Relaxed structures: Pnma SrCO3(101) on P-1 HfZrO4(001) [baddeleyite (001)]

1 cell of SrCO3(101) on 2 of HfZrO4(001), with [010] along [010]; the film is strained by +1.7% and −0.4% in the plane and +0.4% along its normal. The learned potential PET-MAD placed the film on the substrate, for up to three pairs of terminations. DFT then relaxed up to 6 Å on each side of the interface, with the rest of the substrate held and the rest of the film rigid, and the same atoms of each slab alone.

The interface (16 C, 16 Hf, 112 O, 16 Sr and 16 Zr atoms), relaxed in r2SCAN+rVV10:
176
Lattice="0.0125 5.1936 0 -10.2365 0 0 0 0 53.76" pbc="T T F"
O -7.426 3.72 6.891
O -2.308 3.72 6.891
O -5.13 1.075 7.234
O -0.012 1.075 7.234
Zr -8.667 5.01 7.787
Zr -3.549 5.01 7.787
Hf -6.297 2.479 8.068
Hf -1.179 2.479 8.068
O -9.88 3.677 8.55
O -4.761 3.677 8.55
O -7.875 1.356 8.957
O -2.757 1.356 8.957
O -7.486 3.999 9.461
O -2.368 3.999 9.461
O -5.547 1.725 9.997
O -0.429 1.725 9.997
Hf -8.971 2.856 10.372
Hf -3.852 2.856 10.372
Zr -6.73 0.26 10.754
Zr -1.611 0.26 10.754
O -10.169 4.308 11.117
O -5.051 4.308 11.117
O -8.319 1.36 11.713
O -3.2 1.36 11.713
O -7.843 3.861 12.023
O -2.725 3.861 12.023
O -6.02 0.894 12.709
O -0.902 0.894 12.709
Zr -9.398 4.999 12.984
Zr -4.28 4.999 12.984
Hf -7.189 2.41 13.412
Hf -2.07 2.41 13.412
O -5.461 3.48 13.689
O -0.343 3.48 13.689
O -8.753 1.296 14.393
O -3.635 1.296 14.393
O -8.257 3.943 14.609
O -3.139 3.943 14.609
O -6.431 1.758 15.312
O -1.313 1.758 15.312
Hf -9.822 2.828 15.589
Hf -4.704 2.828 15.589
Zr -7.612 0.239 16.017
Zr -2.494 0.239 16.017
O -5.872 4.344 16.292
O -0.754 4.344 16.292
O -9.192 1.368 17.005
O -4.074 1.368 17.005
O -8.681 3.859 17.221
O -3.563 3.859 17.221
O -6.882 0.883 17.933
O -1.764 0.883 17.933
Zr -5.142 4.988 18.208
Zr -0.024 4.988 18.208
Hf -8.051 2.399 18.636
Hf -2.933 2.399 18.636
O -6.324 3.469 18.913
O -1.205 3.469 18.913
O -9.616 1.284 19.617
O -4.497 1.284 19.617
O -9.12 3.932 19.832
O -4.002 3.932 19.832
O -7.294 1.747 20.536
O -2.175 1.747 20.536
Hf -5.566 2.817 20.813
Hf -0.448 2.817 20.813
Zr -8.475 0.228 21.241
Zr -3.357 0.228 21.241
O -6.735 4.333 21.516
O -1.617 4.333 21.516
O -10.039 1.355 22.193
O -4.922 1.36 22.223
O -9.545 3.861 22.449
O -4.433 3.855 22.526
O -7.705 0.908 23.125
O -2.625 0.88 23.155
Zr -0.905 4.965 23.438
Zr -6.005 4.986 23.475
Hf -8.897 2.387 23.813
Hf -3.803 2.363 23.897
O -2.071 3.438 24.19
O -7.209 3.529 24.213
O -0.166 1.26 24.722
O -5.321 1.249 24.827
O -9.976 3.911 25.063
O -4.871 3.898 25.294
O -8.106 1.674 25.707
O -2.962 1.592 25.78
Hf -1.297 2.745 26.076
Hf -6.51 2.802 26.152
Zr -9.239 0.156 26.359
Zr -4.167 0.233 26.548
O -2.46 4.164 26.877
O -7.409 4.389 27.024
O -0.532 1.154 27.209
O -5.536 1.579 27.422
O -9.988 3.65 27.64
O -8.676 2.026 28.514
C -9.651 2.806 28.629
O -4.125 4.914 28.791
Sr -1.422 5.053 28.957
Sr -6.949 0.476 29.352
O -3.182 1.611 29.504
C -4.057 0.697 29.663
O -0.168 2.888 29.651
O -6.52 3.143 30.243
O -4.821 0.655 30.689
C -7.513 3.112 31.061
O -0.687 0.492 31.338
Sr -4.251 3.098 31.299
O -8.088 4.22 31.404
O -7.955 1.991 31.511
C -1.802 0.468 31.966
Sr -0.11 3.003 32.085
O -2.407 4.529 32.103
O -2.294 1.539 32.488
O -5.42 1.97 33.297
O -5.443 4.201 33.32
Sr -7.622 0.477 33.517
C -5.954 3.072 33.694
O -10.082 4.588 34.025
O -9.919 1.608 34.195
Sr -3.654 0.476 34.407
O -7.015 3.056 34.403
C -0.277 0.502 34.518
O -3.176 3.075 35.126
O -1.24 0.484 35.373
C -4.141 3.056 35.978
O -7.642 0.506 36.088
Sr -0.762 3.076 36.09
O -4.728 1.946 36.302
O -4.569 4.162 36.468
C -8.677 0.471 36.844
Sr -7.027 3.061 36.915
O -9.238 4.547 37.159
O -9.121 1.572 37.346
O -2.137 1.984 38.014
O -2.014 4.203 38.189
Sr -4.235 0.494 38.436
C -2.587 3.087 38.508
O -6.693 4.588 38.88
O -6.53 1.608 39.05
Sr -0.265 0.476 39.263
O -3.626 3.056 39.259
C -7.125 0.502 39.374
O -10.023 3.075 39.982
O -8.087 0.484 40.229
C -0.752 3.056 40.834
O -4.253 0.506 40.943
Sr -7.609 3.076 40.946
O -1.339 1.946 41.158
O -1.18 4.162 41.324
C -5.288 0.471 41.699
Sr -3.638 3.061 41.771
O -5.794 1.571 42.146
O -5.779 4.534 42.067
O -8.88 1.96 42.943
O -8.833 4.187 43.012
Sr -0.786 0.491 43.278
C -9.395 3.076 43.325
O -3.137 1.596 43.834
O -3.143 4.565 43.818
O -0.279 3.076 43.962
Sr -7.101 0.483 44.249
C -3.672 0.484 44.216
O -4.659 0.487 45.029
O -6.456 3.091 45.155
Sr -4.057 3.087 45.709
C -7.612 3.09 45.756
O -0.709 0.488 45.867
O -8.202 1.978 45.99
O -8.178 4.199 46.047
Sr -0.231 3.09 46.38
C -1.835 0.493 46.524
O -2.346 1.624 46.846
O -2.348 4.562 46.839

The strained slab of Pnma SrCO3(101) alone (16 C, 48 O and 16 Sr atoms), relaxed in r2SCAN+rVV10:
80
Lattice="0.0125 5.1936 0 -10.2365 0 0 0 0 32" pbc="T T F"
O -8.918 1.906 6.843
O -8.906 4.164 6.848
C -9.432 3.037 7.16
Sr -0.812 0.44 7.284
O -3.086 4.519 7.629
O -3.074 1.549 7.686
O -0.327 3.041 7.814
C -3.662 0.436 7.933
Sr -7.207 0.438 7.971
O -4.807 0.435 8.555
O -6.612 3.033 8.652
Sr -4.173 3.044 9.431
C -7.599 3.036 9.468
O -0.755 0.456 9.707
O -8.13 1.923 9.855
O -8.114 4.153 9.864
C -1.875 0.453 10.348
Sr -0.245 3.042 10.394
O -2.392 1.57 10.732
O -2.422 4.534 10.662
O -5.488 1.931 11.547
O -5.466 4.165 11.594
Sr -7.638 0.449 11.921
C -5.984 3.044 11.97
O -10.097 4.572 12.346
O -9.934 1.591 12.516
Sr -3.668 0.459 12.728
O -7.029 3.04 12.724
C -0.292 0.486 12.839
O -3.191 3.058 13.447
O -1.255 0.468 13.694
C -4.156 3.039 14.299
O -7.657 0.489 14.409
Sr -0.776 3.059 14.411
O -4.743 1.929 14.623
O -4.584 4.145 14.789
C -8.692 0.454 15.165
Sr -7.042 3.045 15.236
O -9.253 4.53 15.48
O -9.136 1.555 15.667
O -2.152 1.967 16.334
O -2.028 4.186 16.51
Sr -4.25 0.477 16.757
C -2.601 3.07 16.829
O -6.708 4.572 17.201
O -6.545 1.591 17.371
Sr -0.279 0.459 17.584
O -3.64 3.04 17.58
C -7.14 0.486 17.695
O -10.038 3.058 18.302
O -8.102 0.468 18.55
C -0.767 3.039 19.154
O -4.268 0.489 19.264
Sr -7.624 3.059 19.267
O -1.354 1.929 19.479
O -1.195 4.145 19.645
C -5.303 0.454 20.02
Sr -3.653 3.045 20.091
O -5.793 4.518 20.388
O -5.809 1.555 20.467
O -8.894 1.944 21.264
O -8.848 4.17 21.333
Sr -0.801 0.474 21.599
C -9.409 3.059 21.646
O -3.158 4.548 22.139
O -3.152 1.579 22.155
O -0.294 3.059 22.283
C -3.686 0.468 22.537
Sr -7.116 0.466 22.57
O -4.674 0.47 23.35
O -6.471 3.074 23.476
Sr -4.072 3.07 24.029
C -7.627 3.073 24.077
O -0.724 0.471 24.188
O -8.217 1.961 24.311
O -8.193 4.183 24.368
Sr -0.246 3.074 24.701
C -1.85 0.476 24.845
O -2.361 1.607 25.167
O -2.363 4.545 25.16

The interface (16 C, 16 Hf, 112 O, 16 Sr and 16 Zr atoms), relaxed in r2SCAN+rVV10:
176
Lattice="0.0125 5.1936 0 -10.2365 0 0 0 0 53.76" pbc="T T F"
O -6.997 4.133 6.807
O -1.879 4.133 6.807
O -9.768 1.612 7.127
O -4.649 1.612 7.127
Hf -8.231 2.866 7.731
Hf -3.113 2.866 7.731
Zr -5.858 0.219 7.935
Zr -0.739 0.219 7.935
O -9.467 4.178 8.471
O -4.349 4.178 8.471
O -7.433 1.336 8.867
O -2.315 1.336 8.867
O -7.08 3.843 9.389
O -1.962 3.843 9.389
O -5.126 0.973 9.906
O -0.008 0.973 9.906
Zr -8.561 5.004 10.3
Zr -3.443 5.004 10.3
Hf -6.305 2.415 10.682
Hf -1.187 2.415 10.682
O -9.76 3.546 11.047
O -4.642 3.546 11.047
O -7.881 1.329 11.633
O -2.763 1.329 11.633
O -7.42 3.974 11.95
O -2.302 3.974 11.95
O -5.569 1.769 12.621
O -0.45 1.769 12.621
Hf -8.959 2.839 12.898
Hf -3.841 2.839 12.898
Zr -6.75 0.25 13.326
Zr -1.632 0.25 13.326
O -10.128 4.355 13.601
O -5.01 4.355 13.601
O -8.329 1.379 14.313
O -3.211 1.379 14.313
O -7.819 3.871 14.53
O -2.7 3.871 14.53
O -6.02 0.894 15.242
O -0.902 0.894 15.242
Zr -9.398 4.999 15.517
Zr -4.28 4.999 15.517
Hf -7.189 2.41 15.945
Hf -2.07 2.41 15.945
O -5.461 3.48 16.222
O -0.343 3.48 16.222
O -8.753 1.296 16.925
O -3.635 1.296 16.925
O -8.257 3.943 17.141
O -3.139 3.943 17.141
O -6.431 1.758 17.845
O -1.313 1.758 17.845
Hf -9.822 2.828 18.122
Hf -4.704 2.828 18.122
Zr -7.612 0.239 18.55
Zr -2.494 0.239 18.55
O -5.872 4.344 18.825
O -0.754 4.344 18.825
O -9.192 1.368 19.537
O -4.074 1.368 19.537
O -8.681 3.859 19.753
O -3.563 3.859 19.753
O -6.882 0.883 20.466
O -1.764 0.883 20.466
Zr -5.142 4.988 20.741
Zr -0.024 4.988 20.741
Hf -8.051 2.399 21.169
Hf -2.933 2.399 21.169
O -6.324 3.469 21.446
O -1.205 3.469 21.446
O -9.607 1.277 22.127
O -4.483 1.28 22.125
O -9.13 3.926 22.395
O -4 3.931 22.424
O -7.28 1.731 23.059
O -2.166 1.735 23.062
Hf -5.564 2.8 23.363
Hf -0.479 2.845 23.37
Zr -8.482 0.239 23.75
Zr -3.341 0.242 23.799
O -6.739 4.313 24.049
O -1.616 4.336 24.136
O -9.989 1.396 24.69
O -4.877 1.356 24.691
O -9.545 3.893 25.07
O -4.412 3.838 25.164
O -7.713 0.923 25.679
O -2.525 1.009 25.702
Zr -6.061 4.967 25.973
Zr -0.891 5.011 26.124
Hf -8.91 2.395 26.311
Hf -3.691 2.381 26.454
O -7.017 3.395 26.843
O -2.063 3.6 26.85
O -5.045 0.96 27.203
O -0.137 1.39 27.237
O -9.466 4.006 27.812
O -8.261 0.577 28.574
C -8.59 4.552 28.637
O -3.919 2.868 28.71
Sr -6.379 2.102 28.891
C -3.598 1.99 29.634
Sr -0.21 2.202 29.569
O -8.133 3.79 29.567
O -4.351 0.989 29.85
O -0.849 4.782 30.316
O -2.564 2.2 30.365
C -10.183 4.756 31.229
Sr -3.211 4.568 31.318
O -6.773 1.838 31.387
O -9.588 0.652 31.565
O -9.836 3.641 31.771
C -5.665 1.898 32.038
Sr -7.367 4.544 32.107
O -5.079 3.042 32.186
O -5.181 0.84 32.587
O -2.037 0.494 33.306
O -2.104 3.459 33.43
Sr -10.133 2.002 33.667
C -1.546 4.574 33.763
O -7.664 3.048 34.109
O -7.839 0.835 34.279
Sr -3.868 1.967 34.491
O -0.494 4.58 34.487
C -7.244 1.941 34.602
O -4.333 4.561 35.21
O -6.282 1.959 35.457
C -3.368 4.58 36.062
O -10.116 1.937 36.172
Sr -6.747 4.56 36.174
O -2.793 0.497 36.386
O -2.94 3.475 36.552
C -9.081 1.972 36.928
Sr -0.482 4.575 36.999
O -8.507 3.09 37.243
O -8.637 0.871 37.43
O -5.384 0.459 38.097
O -5.495 3.434 38.273
Sr -3.287 1.949 38.52
C -4.923 4.55 38.592
O -0.816 3.048 38.964
O -0.992 0.835 39.134
Sr -7.257 1.967 39.347
O -3.883 4.58 39.343
C -0.397 1.941 39.458
O -7.722 4.561 40.065
O -9.671 1.959 40.313
C -6.757 4.58 40.917
O -3.268 1.937 41.027
Sr -10.136 4.56 41.03
O -6.182 0.497 41.242
O -6.329 3.475 41.408
C -2.233 1.972 41.783
Sr -3.871 4.575 41.854
O -1.727 0.872 42.23
O -1.73 3.102 42.151
O -8.878 0.483 43.027
O -8.913 3.45 43.096
Sr -6.735 1.952 43.362
C -8.351 4.561 43.409
O -4.385 0.847 43.918
O -4.366 3.071 43.902
O -7.23 4.56 44.046
C -3.85 1.958 44.3
Sr -0.421 1.96 44.333
O -2.862 1.956 45.113
O -1.053 4.546 45.239
C -10.134 4.546 45.84
Sr -3.452 4.549 45.792
O -6.813 1.955 45.95
O -9.556 0.465 46.074
O -9.567 3.437 46.131
Sr -7.278 4.546 46.464
C -5.686 1.95 46.608
O -5.175 0.819 46.93
O -5.161 3.075 46.923
